Relaxed surfaces of BeHg2Te3 (Imm2)

Miller indices refer to the conventional cell with roughly a = 13.3 Å, b = 4.3 Å, c = 6.3 Å. A slab's termination, or an adsorbate's site, needn't be the most stable one. Unless it was free, the lattice is the bulk crystal's, which may come from another functional.

A (100) slab (2 Be, 4 Hg and 6 Te atoms), relaxed in r2SCAN:
12
Lattice="4.3873 0 0 0 6.3338 0 0 0 25.0724" pbc="T T F"
Te 2.194 4.546 7.033
Hg 0 6.077 7.733
Be 2.194 3.338 9.131
Te 0 2.035 9.273
Te 2.194 4.721 11.18
Hg 0 0.176 11.446
Hg 2.194 3.343 13.626
Te 0 1.554 13.892
Te 2.194 5.202 15.8
Be 0 0.171 15.942
Hg 2.194 2.91 17.34
Te 0 1.379 18.039

A (010) slab (5 Be, 10 Hg and 15 Te atoms), relaxed in r2SCAN:
30
Lattice="6.3338 0 0 0 13.194 0 0 0 23.0346" pbc="T T F"
Te 1.46 1.903 6.848
Te 1.46 11.291 6.848
Te 1.954 6.597 7.209
Hg 0.421 4.34 7.655
Hg 0.421 8.854 7.655
Be 0.365 0 7.76
Hg 3.067 2.116 9.163
Hg 3.067 11.078 9.163
Te 4.512 4.567 9.304
Te 4.512 8.627 9.304
Te 4.995 0 9.432
Be 3.114 6.597 9.351
Be 6.327 0 11.517
Te 1.43 1.985 11.517
Hg 6.293 4.419 11.517
Te 1.83 6.597 11.517
Hg 6.293 8.775 11.517
Te 1.43 11.209 11.517
Te 4.995 0 13.602
Te 4.512 4.567 13.731
Be 3.114 6.597 13.684
Te 4.512 8.627 13.731
Hg 3.067 2.116 13.872
Hg 3.067 11.078 13.872
Be 0.365 0 15.274
Hg 0.421 4.34 15.379
Hg 0.421 8.854 15.379
Te 1.954 6.597 15.826
Te 1.46 1.903 16.187
Te 1.46 11.291 16.187

A (312) slab (5 Be, 10 Hg and 15 Te atoms), relaxed in r2SCAN with the first 6 atoms held:
30
Lattice="7.6395 0 0 0.106 10.8213 0 0 0 23.5746" pbc="T T F"
Te 1.235 9.959 11.565
Te 4.045 2.742 11.76
Be 6.35 3.528 11.804
Hg 1.214 7.137 11.756
Hg 3.954 10.743 11.848
Te 6.255 6.063 12.01
Te 3.733 2.756 6.887
Te 6.645 6.474 7.107
Te 1.02 9.873 7.515
Hg 6.122 3.832 7.818
Hg 3.414 0.19 7.876
Be 0.954 7.512 8.012
Te 2.518 6.339 9.348
Hg 2.568 3.463 9.357
Hg 5.288 7.08 9.512
Te 5.42 9.921 9.604
Be 7.69 10.81 9.576
Te 7.554 2.506 9.823
Te 7.514 2.723 13.79
Te 2.777 6.26 13.982
Hg 2.602 3.416 14.139
Be 5.082 7.077 14.089
Hg 7.732 10.722 14.051
Te 5.067 9.586 14.174
Be 3.569 10.776 15.604
Hg 5.795 3.759 15.74
Hg 0.921 7.446 15.685
Te 6.038 6.462 16.249
Te 1.461 10.06 16.433
Te 3.64 2.187 16.459

A (310) slab (10 Be, 20 Hg and 30 Te atoms), relaxed in r2SCAN:
60
Lattice="6.3338 0 0 0 18.6365 0 0 0 29.9193" pbc="T T F"
Hg 6.319 6.426 8.323
Te 4.525 4.497 8.379
Te 1.538 14.012 8.426
Hg 6.332 18.616 8.449
Be 0.118 12.303 8.736
Te 4.295 16.99 8.744
Te 1.735 8.344 8.778
Te 2.061 1.55 8.859
Te 4.954 10.63 8.896
Hg 0.009 3.144 10.167
Hg 3.257 6.373 10.21
Hg 3.163 12.472 10.238
Hg 6.322 15.604 10.3
Be 0.147 9.339 10.419
Be 3.206 18.536 10.364
Te 4.649 1.393 11.686
Te 1.481 10.815 11.816
Te 1.498 4.868 11.895
Te 5.161 7.749 11.864
Te 1.896 17.036 11.896
Te 4.627 14.127 12.024
Hg 3.343 9.327 13.327
Hg 3.223 3.174 13.371
Be 0.104 6.223 13.379
Be 3.223 15.538 13.437
Hg 0.086 18.624 13.37
Hg 0.077 12.553 13.57
Te 1.502 7.672 14.757
Te 4.642 16.96 14.83
Te 5.13 4.662 14.883
Te 1.963 14.042 15.036
Te 1.475 1.744 15.09
Te 4.669 11.032 15.163
Hg 3.244 6.152 16.35
Hg 3.253 0.081 16.549
Be 0.056 3.167 16.483
Be 3.271 12.481 16.54
Hg 0.056 15.531 16.549
Hg 0.176 9.378 16.592
Te 1.46 4.578 17.895
Te 5.063 1.669 18.023
Te 4.665 13.836 18.024
Te 4.648 7.889 18.103
Te 1.994 10.956 18.056
Te 1.482 17.311 18.233
Be 3.314 9.366 19.5
Be 0.039 0.169 19.555
Hg 3.156 3.101 19.619
Hg 6.33 6.232 19.681
Hg 0.09 12.331 19.709
Hg 3.176 15.561 19.752
Te 1.787 8.075 21.023
Te 4.902 10.36 21.141
Te 5.228 17.154 21.061
Te 1.128 1.714 21.175
Be 3.285 6.402 21.184
Hg 3.165 0.088 21.471
Te 4.705 4.693 21.494
Te 1.358 14.208 21.541
Hg 3.152 12.279 21.596
